Relaxed crystal structures

Na2TiO3 (Imm2), relaxed in r2SCAN+rVV10:
{"group": "Imm2", "cell": {"a": 2.941, "b": 9.689, "c": 4.809}, "sites": [["Ti", "2a", 0, 0, 0.11], ["O", "2a", 0, 0, 0.4717], ["O", "4d", 0, 0.3666, 0.5412], ["Na", "4d", 0, 0.3254, 0.0637]]}

Ag2TiO3 (Imm2), relaxed in r2SCAN+rVV10:
{"group": "Imm2", "cell": {"a": 3.016, "b": 12.493, "c": 3.889}, "sites": [["Ti", "2a", 0, 0, 0.11], ["O", "2a", 0, 0, 0.5696], ["O", "4d", 0, 0.3952, 0.5745], ["Ag", "4d", 0, 0.3101, 0.0794]]}

Fe2TiO5 (Cc), relaxed in r2SCAN+rVV10:
{"group": "Cc", "cell": {"a": 10.101, "b": 5.002, "c": 6.974, "beta": 110.69}, "sites": [["Ti", "4a", 0.135, 0.5023, 0.212], ["Fe", "4a", 0.8633, 0.506, 0.2522], ["Fe", "4a", -0.002, 0.0058, -0.0145], ["O", "4a", 0.0007, 0.8028, 0.2304], ["O", "4a", 0.0873, 0.3427, 0.4339], ["O", "4a", 0.9165, 0.3442, 0.0374], ["O", "4a", 0.1849, 0.1667, 0.1353], ["O", "4a", 0.8067, 0.1543, 0.3265]]}

Cr2TiO5 (Cc), relaxed in r2SCAN+rVV10:
{"group": "Cc", "cell": {"a": 9.938, "b": 4.976, "c": 7.006, "beta": 111.67}, "sites": [["Ti", "4a", 0.136, 0.4923, 0.21], ["Cr", "4a", 0.8782, 0.5007, 0.273], ["Cr", "4a", -0.0027, 0.0023, -0.0123], ["O", "4a", -0.0014, 0.8039, 0.2364], ["O", "4a", 0.0788, 0.3451, 0.4327], ["O", "4a", 0.9136, 0.3353, 0.0405], ["O", "4a", 0.1876, 0.1613, 0.1439], ["O", "4a", 0.8068, 0.1578, 0.3321]]}

Al2TiO5 (Cc), relaxed in r2SCAN+rVV10:
{"group": "Cc", "cell": {"a": 9.792, "b": 4.809, "c": 6.762, "beta": 111.18}, "sites": [["Ti", "4a", 0.135, 0.4985, 0.21], ["Al", "4a", 0.8655, 0.5056, 0.2503], ["Al", "4a", -0.0072, 0.0055, -0.0186], ["O", "4a", -0.0091, 0.8067, 0.2272], ["O", "4a", 0.0768, 0.3307, 0.4268], ["O", "4a", 0.9092, 0.3393, 0.0263], ["O", "4a", 0.1822, 0.1544, 0.1288], ["O", "4a", 0.8111, 0.1629, 0.3239]]}

Co2TiO5 (Cc), relaxed in r2SCAN+rVV10:
{"group": "Cc", "cell": {"a": 9.659, "b": 4.835, "c": 6.827, "beta": 112.15}, "sites": [["Ti", "4a", 0.136, 0.4844, 0.21], ["Co", "4a", 0.8806, 0.4958, 0.2707], ["Co", "4a", -0.0043, -0.001, -0.0099], ["O", "4a", -0.0039, 0.809, 0.2414], ["O", "4a", 0.0727, 0.3371, 0.4298], ["O", "4a", 0.9097, 0.3362, 0.0314], ["O", "4a", 0.1889, 0.1503, 0.1405], ["O", "4a", 0.811, 0.1619, 0.3325]]}

Bi4Ti3O12 (Fmm2), relaxed in r2SCAN+rVV10:
{"group": "Fmm2", "cell": {"a": 5.425, "b": 32.61, "c": 5.52}, "sites": [["Bi", "8c", 0, 0.0663, 0], ["Bi", "8c", 0, 0.2114, 0.016], ["Ti", "4a", 0, 0, 0.4425], ["Ti", "8c", 0, 0.3717, 0.9393], ["O", "8d", 0.2382, 0, 0.1482], ["O", "8b", 0.25, 0.25, 0.2278], ["O", "8c", 0, 0.4406, 0.8927], ["O", "8c", 0, 0.3177, 0.921], ["O", "16e", 0.2406, 0.1169, 0.1594]]}

Al2TiO5 (Amm2), relaxed in r2SCAN+rVV10:
{"group": "Amm2", "cell": {"a": 9.515, "b": 3.62, "c": 9.427}, "sites": [["Ti", "4c", 0.3092, 0, 0.135], ["Al", "4c", 0.1782, 0, 0.8657], ["Al", "2a", 0, 0, 0.1962], ["Al", "2b", 0.5, 0, 0.8151], ["O", "2a", 0, 0, 0.7614], ["O", "2b", 0.5, 0, 0.254], ["O", "4c", 0.13, 0, 0.0522], ["O", "4c", 0.3628, 0, 0.9498], ["O", "4c", 0.1737, 0, 0.3159], ["O", "4c", 0.3279, 0, 0.6913]]}

Al2TiO5 (P-1), relaxed in r2SCAN+rVV10:
{"group": "P-1", "cell": {"a": 5.425, "b": 4.814, "c": 6.761, "alpha": 89.94, "beta": 108.88, "gamma": 115.84}, "sites": [["Ti", "2i", 0.2851, 0.6398, 0.2299], ["Al", "2i", 0.7485, 0.3791, 0.276], ["Al", "1a", 0, 0, 0], ["Al", "1b", 0, 0, 0.5], ["O", "2i", 0.994, 0.8035, 0.2479], ["O", "2i", 0.1669, 0.4195, 0.452], ["O", "2i", 0.8329, 0.2512, 0.0533], ["O", "2i", 0.3793, 0.3407, 0.1537], ["O", "2i", 0.635, 0.9821, 0.3493]]}

Sc2TiO5 (Cc), relaxed in r2SCAN+rVV10:
{"group": "Cc", "cell": {"a": 10.354, "b": 5.271, "c": 7.183, "beta": 110.7}, "sites": [["Ti", "4a", 0.135, 0.5032, 0.212], ["Sc", "4a", 0.8672, 0.5031, 0.2699], ["Sc", "4a", 0.0026, 0.0044, -0.0075], ["O", "4a", 0.0087, 0.7892, 0.241], ["O", "4a", 0.0886, 0.3513, 0.4434], ["O", "4a", 0.9249, 0.3407, 0.0524], ["O", "4a", 0.1867, 0.1828, 0.153], ["O", "4a", 0.8035, 0.1485, 0.3325]]}
